Relaxed crystal structures

Nb3Rh2As2 (I4/mmm), relaxed in r2SCAN+rVV10:
{"group": "I4/mmm", "cell": {"a": 3.704, "c": 16.584}, "sites": [["Nb", "2a", 0, 0, 0], ["Nb", "4e", 0, 0, 0.401], ["Rh", "4d", 0, 0.5, 0.25], ["As", "4e", 0, 0, 0.1538]]}

Nb3Rh2As2 (Pbam), relaxed in r2SCAN+rVV10:
{"group": "Pbam", "cell": {"a": 6.096, "b": 8.595, "c": 4.283}, "sites": [["Nb", "2b", 0, 0, 0.5], ["Nb", "4h", 0.0798, 0.344, 0.5], ["Rh", "4g", 0.301, 0.0621, 0], ["As", "4g", 0.919, 0.1754, 0]]}

Nb3Rh2As2 (P-3), relaxed in r2SCAN+rVV10:
{"group": "P-3", "cell": {"a": 5.643, "c": 37.063}, "sites": [["Nb", "1a", 0, 0, 0], ["Nb", "2d", "1/3", "2/3", 0], ["Nb", "2c", 0, 0, 0.0969], ["Nb", "2d", "1/3", "2/3", 0.0969], ["Nb", "2d", "2/3", "1/3", 0.097], ["Nb", "2c", 0, 0, 0.1938], ["Nb", "2d", "1/3", "2/3", 0.1939], ["Nb", "2d", "2/3", "1/3", 0.1936], ["Nb", "2c", 0, 0, 0.2914], ["Nb", "2d", "1/3", "2/3", 0.2902], ["Nb", "2d", "2/3", "1/3", 0.2906], ["As", "6g", 0.3333, 0, 0.0488], ["As", "6g", 0.3332, -0.0003, 0.1456], ["As", "6g", 0.3324, 0.0002, 0.2424], ["Nb", "2d", "2/3", "1/3", 0.3622], ["Rh", "6g", 0.1676, 0.34, 0.3484], ["Nb", "2c", 0, 0, 0.4093], ["Rh", "6g", 0.4941, -0.0122, 0.412], ["Nb", "2d", "1/3", "2/3", 0.473], ["Rh", "6g", 0.8349, 0.6697, 0.4701]]}

Nb3Rh2As2 (P21/m), relaxed in r2SCAN+rVV10:
{"group": "P2_1/m", "cell": {"a": 6.568, "b": 3.739, "c": 9.433, "beta": 107.67}, "sites": [["Nb", "2e", 0.1601, 0.75, 0.2825], ["Nb", "2e", 0.585, 0.75, 0.1425], ["Nb", "2e", 0.8068, 0.75, 0.4752], ["Rh", "2e", 0.8721, 0.25, 0.0449], ["Rh", "2e", 0.495, 0.25, 0.3885], ["As", "2e", 0.8565, 0.25, 0.296], ["As", "2e", 0.2856, 0.25, 0.1143]]}

Nb3Rh2As2 (C2/m), relaxed in r2SCAN+rVV10:
{"group": "C2/m", "cell": {"a": 14.712, "b": 3.718, "c": 9.307, "beta": 120.08}, "sites": [["Nb", "2a", 0, 0, 0], ["Nb", "2c", 0, 0, 0.5], ["Nb", "4i", 0.3222, 0, 0.9382], ["Nb", "4i", 0.5546, 0, 0.3027], ["As", "4i", 0.8969, 0, 0.1672], ["As", "4i", 0.1818, 0, 0.2765], ["Rh", "4i", 0.3538, 0, 0.2922], ["Rh", "4i", 0.7994, 0, 0.4486]]}

Nb3Rh2As2 (P21/m), relaxed in r2SCAN+rVV10:
{"group": "P2_1/m", "cell": {"a": 6.688, "b": 3.711, "c": 9.235, "beta": 106.03}, "sites": [["Nb", "2e", 0.1535, 0.75, 0.2807], ["Nb", "2e", 0.5774, 0.75, 0.149], ["Rh", "2e", 0.8293, 0.75, 0.4788], ["Rh", "2e", 0.8754, 0.25, 0.048], ["Nb", "2e", 0.5083, 0.25, 0.3892], ["As", "2e", 0.8579, 0.25, 0.3048], ["As", "2e", 0.2807, 0.25, 0.1066]]}

Nb3Rh2As2 (Pnma), relaxed in r2SCAN+rVV10:
{"group": "Pnma", "cell": {"a": 9.263, "b": 3.737, "c": 12.71}, "sites": [["Nb", "4c", 0.695, 0.25, 0.2487], ["Nb", "4c", 0.9582, 0.75, 0.1963], ["Nb", "4c", 0.6205, 0.75, 0.0692], ["Rh", "4c", 0.0905, 0.25, 0.0507], ["Rh", "4c", 0.2872, 0.75, 0.1097], ["As", "4c", 0.8296, 0.25, 0.0664], ["As", "4c", 0.4492, 0.25, 0.1454]]}

Nb3Rh2As2 (Pmc21), relaxed in r2SCAN+rVV10:
{"group": "Pmc2_1", "cell": {"a": 3.716, "b": 17.767, "c": 6.678}, "sites": [["Nb", "2a", 0, 0.0335, 0.47], ["As", "2b", 0.5, 0.0508, 0.7611], ["Rh", "2b", 0.5, 0.0793, 0.1468], ["Rh", "2a", 0, 0.1281, 0.8566], ["As", "2a", 0, 0.1582, 0.2396], ["Nb", "2b", 0.5, 0.1775, 0.5206], ["Nb", "2b", 0.5, 0.2448, 0.0457], ["As", "2a", 0, 0.257, 0.7417], ["Nb", "2a", 0, 0.2984, 0.3609], ["Rh", "2b", 0.5, 0.3421, 0.647], ["Rh", "2a", 0, 0.3632, 0.9739], ["Nb", "2b", 0.5, 0.4074, 0.2576], ["As", "2b", 0.5, 0.4516, 0.876], ["Nb", "2a", 0, 0.4693, 0.5804]]}

Nb3Rh2As2 (C2/m), relaxed in r2SCAN+rVV10:
{"group": "C2/m", "cell": {"a": 14.533, "b": 4, "c": 8.901, "beta": 120.89}, "sites": [["Rh", "2a", 0, 0, 0], ["Rh", "2c", 0, 0, 0.5], ["Nb", "4i", 0.311, 0, 0.9358], ["Nb", "4i", 0.5567, 0, 0.3054], ["As", "4i", 0.902, 0, 0.166], ["As", "4i", 0.1732, 0, 0.2633], ["Nb", "4i", 0.3638, 0, 0.3218], ["Rh", "4i", 0.8001, 0, 0.4482]]}
